Relaxed structures from a DFT study of the reaction O-H* + GeMe4 → O-GeMe3* + CH4 (first ligand exchange) on α-cristobalite SiO2(101) with 4.9 single silanols per nm²

They can include metastable forms, forms that only their symmetry keeps from distorting, and reference structures, such as a clean host or a free molecule. Many lattices were held, and may come from another functional. Learned potentials proposed many of the starting structures, and made any amorphous part.

A slab (3 C, 1 Ge, 24 H, 64 O and 32 Si atoms), relaxed in r2SCAN+rVV10 with the first 40 atoms held:
124
Lattice="12.8567 0 0 -2.0524 12.6918 0 0 0 27.5" pbc="T T F"
H 7.08 2.814 6
H 3.353 5.987 6
H -0.375 9.16 6
H 8.755 12.333 6
H 1.73 0.184 6.474
H 10.859 3.357 6.474
H 7.132 6.53 6.474
H 3.405 9.703 6.474
O 5.86 1.102 7.332
O 2.133 4.275 7.332
O 11.262 7.448 7.332
O 7.535 10.621 7.332
Si 6.589 2.542 7.355
Si 2.862 5.715 7.355
Si -0.866 8.888 7.355
Si 8.264 12.061 7.355
Si 2.254 0.295 7.843
O 9.267 0.518 7.773
Si 11.383 3.467 7.843
O 5.539 3.691 7.773
Si 7.656 6.64 7.843
O 1.812 6.864 7.773
Si 3.929 9.813 7.843
O 10.941 10.037 7.773
O 0 2.816 7.898
O 9.129 5.989 7.898
O 5.402 9.162 7.898
O 1.675 12.335 7.898
Si 5.232 0.017 8.345
O 2.383 1.84 8.29
Si 1.505 3.19 8.345
O 11.512 5.013 8.29
Si 10.634 6.363 8.345
O 7.785 8.186 8.29
Si 6.907 9.536 8.345
O 4.058 11.358 8.29
O 7.806 2.577 8.414
O 4.078 5.75 8.414
O 0.351 8.923 8.414
O 9.481 12.096 8.414
Si 9.109 1.721 8.849
Si 10.777 11.239 8.843
O 10.409 2.678 8.864
Si 5.377 4.893 8.859
O 6.681 5.846 8.866
Si 1.646 8.067 8.854
O 2.956 9.014 8.868
O -0.772 12.189 8.867
O 5.283 0.615 9.845
O 1.55 3.839 9.819
O 10.649 7.007 9.825
O 6.942 10.145 9.839
O 8.946 1.139 10.348
O 10.527 10.664 10.327
O 5.178 4.335 10.365
O 1.402 7.517 10.354
O 0.138 2.12 11.201
O 9.202 5.344 11.243
Si 4.638 0.337 11.296
Si 0.895 3.551 11.258
Si 9.998 6.754 11.276
O 5.48 8.501 11.292
Si 6.297 9.901 11.293
O 1.807 11.612 11.275
O 3.613 1.547 11.614
O -0.15 4.726 11.613
O 8.989 7.959 11.644
O 5.293 11.129 11.614
Si 11.082 10.845 11.832
Si 9.451 1.37 11.87
Si 5.659 4.511 11.905
Si 1.914 7.665 11.882
O -0.32 10.163 11.946
O 3.39 7.031 12.004
O 10.92 0.752 12.125
O 7.14 3.903 12.107
O 9.546 2.936 12.242
O -1.605 12.403 12.234
O 5.747 6.066 12.342
O 5.788 0.346 12.441
Si 12.478 1.093 12.35
O 2.058 3.556 12.382
Si 8.681 4.296 12.371
O 11.177 6.741 12.383
Si 4.905 7.442 12.384
O 2.026 9.206 12.371
O 7.449 9.907 12.428
Si 1.182 10.596 12.379
Si 3.369 2.678 12.747
O 8.406 0.592 12.829
O 4.634 3.679 12.847
Si -0.381 5.856 12.751
O 0.902 6.837 12.841
Si 8.801 9.088 12.797
O 10.045 10.119 12.832
Si 5.11 12.253 12.765
O -0.134 1.779 13.813
O 8.846 4.954 13.847
O 1.233 11.329 13.81
O 5.057 8.055 13.88
H 4.869 8.991 14.019
H 0.79 1.787 14.11
H 3.288 1.006 14.213
O 3.008 1.931 14.154
O -0.73 5.143 14.174
H 9.749 5.066 14.173
O 4.98 11.513 14.215
H -0.426 4.235 14.296
O 8.717 8.448 14.279
H 8.178 7.659 14.398
H -0.093 8.453 14.549
H 5.753 11.584 14.782
H -1.401 9.612 14.87
C -0.454 9.217 15.24
H 2.866 9.054 15.502
Ge 0.876 10.608 15.457
H 3.338 10.692 16.008
H -0.692 12.519 15.982
C 2.57 9.922 16.094
H -0.629 8.743 16.21
H 3.013 0.241 16.496
C 0.217 12.135 16.451
H 2.48 9.614 17.138
H -0.025 11.835 17.473

A slab (3 C, 1 Ge, 24 H, 64 O and 32 Si atoms), relaxed in r2SCAN+rVV10 with the first 40 atoms held:
124
Lattice="12.8567 0 0 -2.0524 12.6918 0 0 0 27.5" pbc="T T F"
H 7.08 2.814 6
H 3.353 5.987 6
H -0.375 9.16 6
H 8.755 12.333 6
H 1.73 0.184 6.474
H 10.859 3.357 6.474
H 7.132 6.53 6.474
H 3.405 9.703 6.474
O 5.86 1.102 7.332
O 2.133 4.275 7.332
O 11.262 7.448 7.332
O 7.535 10.621 7.332
Si 6.589 2.542 7.355
Si 2.862 5.715 7.355
Si -0.866 8.888 7.355
Si 8.264 12.061 7.355
Si 2.254 0.295 7.843
O 9.267 0.518 7.773
Si 11.383 3.467 7.843
O 5.539 3.691 7.773
Si 7.656 6.64 7.843
O 1.812 6.864 7.773
Si 3.929 9.813 7.843
O 10.941 10.037 7.773
O 0 2.816 7.898
O 9.129 5.989 7.898
O 5.402 9.162 7.898
O 1.675 12.335 7.898
Si 5.232 0.017 8.345
O 2.383 1.84 8.29
Si 1.505 3.19 8.345
O 11.512 5.013 8.29
Si 10.634 6.363 8.345
O 7.785 8.186 8.29
Si 6.907 9.536 8.345
O 4.058 11.358 8.29
O 7.806 2.577 8.414
O 4.078 5.75 8.414
O 0.351 8.923 8.414
O 9.481 12.096 8.414
Si 9.101 1.72 8.846
O 10.411 2.669 8.867
Si 5.38 4.893 8.854
O 6.682 5.849 8.864
Si 1.65 8.068 8.857
O 2.956 9.018 8.866
Si 10.775 11.239 8.851
O -0.773 12.188 8.869
O 5.267 0.622 9.84
O 1.543 3.792 9.843
O 10.682 7.007 9.822
O 6.943 10.176 9.823
O 8.861 1.149 10.335
O 10.522 10.684 10.347
O 5.203 4.329 10.357
O 1.45 7.52 10.367
O 9.268 5.279 11.197
O 5.485 8.494 11.21
Si 4.627 0.372 11.299
O 0.14 2.111 11.305
Si 0.925 3.531 11.307
Si 10.02 6.713 11.256
Si 6.275 9.909 11.261
O 1.763 11.661 11.287
O 3.624 1.597 11.621
O -0.109 4.731 11.634
O 8.97 7.887 11.604
O 5.261 11.11 11.611
Si 9.389 1.324 11.851
Si 5.692 4.536 11.89
Si 1.928 7.707 11.906
Si 11.037 10.822 11.872
O 10.856 0.66 11.981
O -0.344 10.192 11.991
O 7.173 3.932 12.117
O 3.408 7.1 12.114
O 9.545 2.88 12.266
O 5.796 6.103 12.28
O 5.789 0.371 12.423
Si 12.37 1.063 12.363
O 2.083 3.55 12.432
Si 8.727 4.27 12.353
O 11.177 6.729 12.387
Si 4.953 7.475 12.36
O 2.011 9.254 12.364
O 7.437 9.891 12.388
Si 1.162 10.64 12.396
O -1.713 12.366 12.36
Si 8.743 9.012 12.748
O 8.371 0.56 12.837
Si 3.425 2.704 12.792
O 4.657 3.753 12.845
Si -0.359 5.869 12.756
O 0.901 6.878 12.849
O 10.019 10.004 12.834
Si 5.071 12.219 12.784
O 12.471 1.818 13.81
O 8.965 4.986 13.803
O 5.137 8.196 13.815
O 1.239 11.362 13.832
H 9.877 4.958 14.13
H 3.264 1.008 14.206
O 3.27 1.974 14.227
O -0.714 5.163 14.184
H 6.038 8.202 14.169
O 8.414 8.286 14.169
H 4.799 10.546 14.222
O 4.953 11.499 14.228
H -0.313 4.299 14.341
H 8.687 7.364 14.257
H 12.163 1.336 14.581
H -0.137 8.541 14.642
H -1.377 9.774 14.949
C -0.452 9.333 15.325
H 2.964 9.137 15.375
Ge 0.948 10.664 15.499
C 2.631 9.905 16.078
H 3.39 10.686 16.145
H -0.467 12.683 16.052
H -0.649 8.886 16.303
H 3.266 0.27 16.542
C 0.41 12.224 16.512
H 2.507 9.444 17.061
H 0.159 11.939 17.536

A slab (3 C, 1 Ge, 24 H, 64 O and 32 Si atoms), relaxed in r2SCAN+rVV10 with the first 40 atoms held:
124
Lattice="12.8567 0 0 -2.0524 12.6918 0 0 0 27.5" pbc="T T F"
H 7.08 2.814 6
H 3.353 5.987 6
H -0.375 9.16 6
H 8.755 12.333 6
H 1.73 0.184 6.474
H 10.859 3.357 6.474
H 7.132 6.53 6.474
H 3.405 9.703 6.474
O 5.86 1.102 7.332
O 2.133 4.275 7.332
O 11.262 7.448 7.332
O 7.535 10.621 7.332
Si 6.589 2.542 7.355
Si 2.862 5.715 7.355
Si -0.866 8.888 7.355
Si 8.264 12.061 7.355
Si 2.254 0.294 7.843
O 9.266 0.518 7.774
Si 11.383 3.467 7.843
O 5.539 3.691 7.774
Si 7.656 6.64 7.843
O 1.812 6.864 7.774
Si 3.929 9.813 7.843
O 10.942 10.037 7.774
O 0 2.816 7.898
O 9.129 5.989 7.898
O 5.402 9.162 7.898
O 1.675 12.335 7.898
Si 5.232 0.017 8.345
O 2.383 1.84 8.29
Si 1.505 3.19 8.345
O 11.512 5.013 8.29
Si 10.634 6.363 8.345
O 7.785 8.186 8.29
Si 6.907 9.536 8.345
O 4.058 11.358 8.29
O 7.806 2.577 8.414
O 4.078 5.75 8.414
O 0.351 8.923 8.414
O 9.48 12.096 8.414
Si 10.775 11.238 8.848
Si 9.108 1.72 8.853
O 10.409 2.677 8.865
Si 5.378 4.893 8.856
O 6.681 5.847 8.866
Si 1.65 8.068 8.857
O 2.956 9.018 8.867
O -0.773 12.188 8.869
O 5.268 0.622 9.84
O 1.535 3.83 9.825
O 10.67 7.009 9.821
O 6.924 10.172 9.827
O 10.519 10.662 10.334
O 8.938 1.152 10.355
O 5.184 4.328 10.36
O 1.444 7.521 10.366
O 0.12 2.122 11.232
O 9.196 5.335 11.205
Si 4.618 0.373 11.294
Si 0.877 3.555 11.267
Si 9.988 6.747 11.252
O 5.474 8.51 11.252
Si 6.262 9.928 11.274
O 1.763 11.658 11.29
O 3.603 1.597 11.597
O -0.163 4.742 11.611
O 8.967 7.949 11.59
O 5.253 11.139 11.618
Si 9.414 1.375 11.889
Si 5.657 4.53 11.898
Si 1.91 7.703 11.907
Si 11.044 10.832 11.853
O -0.347 10.181 11.986
O 10.885 0.762 12.149
O 7.136 3.931 12.135
O 3.388 7.096 12.123
O 9.529 2.943 12.262
O 5.759 6.094 12.294
O -1.668 12.388 12.268
O 5.77 0.394 12.428
Si 12.442 1.095 12.377
O 2.039 3.582 12.393
Si 8.683 4.312 12.361
O 11.144 6.747 12.386
Si 4.929 7.477 12.384
O 2.002 9.248 12.372
O 7.429 9.933 12.394
Si 1.156 10.635 12.397
Si 3.361 2.712 12.744
Si -0.398 5.876 12.745
Si 8.74 9.06 12.749
O 8.355 0.611 12.832
O 4.618 3.725 12.846
O 0.875 6.869 12.838
O 10.016 10.054 12.837
Si 5.069 12.259 12.784
O -0.157 1.778 13.839
O 8.91 5.029 13.812
O 1.23 11.36 13.831
O 5.099 8.173 13.85
H 0.769 1.783 14.128
H 3.324 1.047 14.224
O 3.014 1.961 14.152
H 9.814 4.977 14.158
O -0.754 5.167 14.17
H 8.694 7.4 14.25
H 6.002 8.222 14.194
O 8.419 8.323 14.165
O 4.965 11.561 14.239
H -0.391 4.287 14.328
H 4.712 10.631 14.263
H 0.035 8.433 14.69
H -1.308 9.588 14.846
C -0.383 9.234 15.303
H 3.02 9.299 15.486
Ge 0.901 10.674 15.497
H -0.717 12.563 15.939
C 2.618 10.066 16.153
H 3.319 10.9 16.211
H -0.613 8.828 16.292
C 0.18 12.201 16.446
H 2.962 0.32 16.504
H 2.503 9.629 17.148
H -0.093 11.913 17.464

A slab (3 C, 1 Ge, 24 H, 64 O and 32 Si atoms), relaxed in r2SCAN+rVV10 with the first 40 atoms held:
124
Lattice="12.8567 0 0 -2.0524 12.6918 0 0 0 27.5" pbc="T T F"
H 7.08 2.814 6
H 3.353 5.987 6
H -0.375 9.16 6
H 8.755 12.333 6
H 1.73 0.184 6.474
H 10.859 3.357 6.474
H 7.132 6.53 6.474
H 3.405 9.703 6.474
O 5.86 1.102 7.332
O 2.133 4.275 7.332
O 11.262 7.448 7.332
O 7.535 10.621 7.332
Si 6.589 2.542 7.355
Si 2.862 5.715 7.355
Si -0.866 8.888 7.355
Si 8.264 12.061 7.355
Si 2.254 0.295 7.843
O 9.267 0.518 7.773
Si 11.383 3.467 7.843
O 5.539 3.691 7.773
Si 7.656 6.64 7.843
O 1.812 6.864 7.773
Si 3.929 9.813 7.843
O 10.941 10.037 7.773
O 0 2.816 7.898
O 9.129 5.989 7.898
O 5.402 9.162 7.898
O 1.675 12.335 7.898
Si 5.232 0.017 8.345
O 2.383 1.84 8.29
Si 1.505 3.19 8.345
O 11.512 5.013 8.29
Si 10.634 6.363 8.345
O 7.785 8.186 8.29
Si 6.907 9.536 8.345
O 4.058 11.358 8.29
O 7.806 2.577 8.414
O 4.078 5.75 8.414
O 0.351 8.923 8.414
O 9.481 12.096 8.414
Si 10.775 11.238 8.848
Si 9.108 1.72 8.853
O 10.409 2.678 8.864
Si 5.378 4.892 8.856
O 6.681 5.847 8.866
Si 1.65 8.067 8.856
O 2.956 9.018 8.867
O -0.773 12.188 8.868
O 5.265 0.621 9.84
O 1.535 3.829 9.825
O 10.67 7.008 9.821
O 6.925 10.171 9.827
O 10.519 10.663 10.334
O 8.937 1.153 10.355
O 5.185 4.327 10.359
O 1.443 7.518 10.364
O 0.12 2.12 11.23
O 9.197 5.332 11.204
O 5.468 8.508 11.246
Si 4.616 0.374 11.295
Si 0.876 3.553 11.265
Si 9.988 6.745 11.252
Si 6.259 9.925 11.272
O 1.761 11.659 11.293
O 3.602 1.598 11.6
O -0.165 4.74 11.608
O 8.966 7.945 11.59
O 5.251 11.137 11.616
Si 9.412 1.373 11.89
Si 5.657 4.53 11.898
Si 1.908 7.701 11.906
Si 11.042 10.832 11.854
O -0.349 10.181 11.988
O 10.884 0.762 12.148
O 7.135 3.931 12.137
O 3.386 7.094 12.125
O 9.526 2.941 12.267
O 5.758 6.094 12.292
O -1.67 12.388 12.271
O 5.77 0.396 12.427
Si 12.441 1.096 12.376
O 2.036 3.582 12.393
Si 8.682 4.312 12.363
O 11.143 6.744 12.386
Si 4.928 7.476 12.38
O 2 9.246 12.369
O 7.424 9.926 12.395
Si 1.154 10.634 12.398
Si 3.359 2.714 12.747
Si -0.4 5.871 12.744
Si 8.738 9.057 12.748
O 8.354 0.606 12.833
O 4.617 3.727 12.846
O 0.872 6.867 12.838
O 10.011 10.055 12.834
Si 5.067 12.256 12.783
O -0.159 1.785 13.835
O 8.911 5.032 13.812
O 5.103 8.177 13.844
O 1.232 11.351 13.836
H 0.767 1.79 14.125
H 3.327 1.056 14.239
O 3.01 1.967 14.155
H 9.815 4.981 14.156
O -0.754 5.157 14.167
H 8.692 7.396 14.246
H 6.006 8.217 14.19
O 8.42 8.319 14.165
H 4.73 10.614 14.249
O 4.953 11.552 14.235
H -0.407 4.268 14.311
H -0.137 8.524 14.587
H -1.39 9.728 14.958
H 2.981 9.168 15.344
C -0.453 9.288 15.301
Ge 0.927 10.636 15.495
H -0.533 12.622 16.046
C 2.62 9.898 16.073
H 3.359 10.692 16.186
H -0.623 8.806 16.268
C 0.349 12.179 16.512
H 3.193 0.238 16.567
H 2.496 9.391 17.034
H 0.087 11.881 17.53
